Relaxed structures from a DFT study of N2 adsorbed on Al-terminated Al3Ti(110)

They can include metastable forms and reference structures, such as a clean host or a free molecule. Learned potentials proposed many of the starting structures, and made any amorphous part.

A slab (Al66N2Ti18), relaxed in rev-vdW-DF2 with the first 48 atoms held:
86
Lattice="10.842 0 0 -2.7105 12.9145 0 0 0 25" pbc="T T F"
Al 1.355 2.152 6
Al 4.066 2.152 6
Al 6.776 2.152 6
Al 9.487 2.152 6
Al -1.355 6.457 6
Al 1.355 6.457 6
Al 4.066 6.457 6
Al 6.776 6.457 6
Al -1.355 10.762 6
Al 1.355 10.762 6
Al 4.066 10.762 6
Al 6.776 10.762 6
Al 0 0 7.355
Ti 2.711 0 7.355
Al 5.421 0 7.355
Ti 8.132 0 7.355
Ti 0 4.305 7.355
Al 2.71 4.305 7.355
Ti 5.421 4.305 7.355
Al 8.132 4.305 7.355
Al 0 8.61 7.355
Ti 2.711 8.61 7.355
Al 5.421 8.61 7.355
Ti 8.131 8.61 7.355
Al 1.355 2.152 8.71
Al 4.066 2.152 8.71
Al 6.776 2.152 8.71
Al 9.487 2.152 8.71
Al -1.355 6.457 8.71
Al 1.355 6.457 8.71
Al 4.066 6.457 8.71
Al 6.776 6.457 8.71
Al -1.355 10.762 8.71
Al 1.355 10.762 8.71
Al 4.066 10.762 8.71
Al 6.776 10.762 8.71
Ti 0 0 10.066
Al 2.711 0 10.066
Ti 5.421 0 10.066
Al 8.132 0 10.066
Al 0 4.305 10.066
Ti 2.71 4.305 10.066
Al 5.421 4.305 10.066
Ti 8.132 4.305 10.066
Ti 0 8.61 10.066
Al 2.711 8.61 10.066
Ti 5.421 8.61 10.066
Al 8.131 8.61 10.066
Al 1.356 2.145 11.41
Al 4.066 2.152 11.415
Al 6.776 2.162 11.41
Al 9.487 2.151 11.408
Al 1.354 6.448 11.402
Al 4.064 6.448 11.405
Al 6.783 6.449 11.435
Al 9.479 6.449 11.433
Al -1.364 10.77 11.434
Al 1.355 10.772 11.405
Al 4.065 10.771 11.402
Al 6.782 10.771 11.433
Ti 2.708 8.61 12.716
Ti 8.129 8.611 12.693
Ti -0.006 4.33 12.816
Ti 5.422 4.342 12.82
Al 0.066 8.612 12.779
Al 5.351 8.608 12.779
Ti -0.004 12.878 12.819
Ti 5.422 12.89 12.816
Al 5.422 0.002 13.002
Al 2.706 4.303 13.001
Al 8.131 4.461 13.115
Al 8.128 12.763 13.11
Al 9.484 2.153 14.046
Al 1.337 2.127 14.056
Al 4.063 2.153 14.07
Al 6.789 2.178 14.056
Al 1.375 6.505 14.058
Al 4.039 6.51 14.064
Al 1.378 10.709 14.064
Al 4.042 10.714 14.058
Al -1.295 6.669 14.172
Al 6.711 6.669 14.176
Al -1.294 10.558 14.175
Al 6.711 10.557 14.17
N 8.13 7.896 14.713
N 8.129 9.332 14.711

A slab (Al66N2Ti18), relaxed in rev-vdW-DF2 with the first 48 atoms held:
86
Lattice="10.842 0 0 -2.7105 12.9145 0 0 0 25" pbc="T T F"
Al 1.355 2.152 6
Al 4.066 2.152 6
Al 6.776 2.152 6
Al 9.487 2.152 6
Al -1.355 6.457 6
Al 1.355 6.457 6
Al 4.066 6.457 6
Al 6.776 6.457 6
Al -1.355 10.762 6
Al 1.355 10.762 6
Al 4.066 10.762 6
Al 6.776 10.762 6
Al 0 0 7.355
Ti 2.711 0 7.355
Al 5.421 0 7.355
Ti 8.132 0 7.355
Ti 0 4.305 7.355
Al 2.71 4.305 7.355
Ti 5.421 4.305 7.355
Al 8.132 4.305 7.355
Al 0 8.61 7.355
Ti 2.711 8.61 7.355
Al 5.421 8.61 7.355
Ti 8.131 8.61 7.355
Al 1.355 2.152 8.71
Al 4.066 2.152 8.71
Al 6.776 2.152 8.71
Al 9.487 2.152 8.71
Al -1.355 6.457 8.71
Al 1.355 6.457 8.71
Al 4.066 6.457 8.71
Al 6.776 6.457 8.71
Al -1.355 10.762 8.71
Al 1.355 10.762 8.71
Al 4.066 10.762 8.71
Al 6.776 10.762 8.71
Ti 0 0 10.066
Al 2.711 0 10.066
Ti 5.421 0 10.066
Al 8.132 0 10.066
Al 0 4.305 10.066
Ti 2.71 4.305 10.066
Al 5.421 4.305 10.066
Ti 8.132 4.305 10.066
Ti 0 8.61 10.066
Al 2.711 8.61 10.066
Ti 5.421 8.61 10.066
Al 8.131 8.61 10.066
Al 1.355 2.152 11.407
Al 4.066 2.152 11.409
Al 6.776 2.152 11.408
Al 9.487 2.152 11.407
Al -1.355 6.457 11.407
Al 1.355 6.457 11.408
Al 4.066 6.457 11.408
Al 6.776 6.457 11.408
Al -1.355 10.762 11.407
Al 1.355 10.762 11.408
Al 4.066 10.762 11.409
Al 6.776 10.762 11.407
Ti 2.71 0 12.782
Ti 8.132 0 12.782
Ti 0 4.305 12.781
Ti 5.421 4.305 12.782
Ti 2.711 8.61 12.782
Ti 8.132 8.609 12.781
Al 0 0 12.967
Al 5.421 0 12.962
Al 2.711 4.305 12.962
Al 8.132 4.305 12.962
Al 0 8.609 12.962
Al 5.421 8.609 12.962
Al 1.355 2.155 14.059
Al 4.065 2.152 14.062
Al 6.777 2.152 14.061
Al 9.487 2.154 14.06
Al -1.355 6.457 14.06
Al 1.355 6.457 14.062
Al 4.066 6.457 14.061
Al 6.776 6.457 14.062
Al -1.356 10.76 14.06
Al 1.355 10.763 14.061
Al 4.066 10.763 14.062
Al 6.777 10.76 14.059
N 0.03 0.548 17.322
N 8.184 12.361 17.32
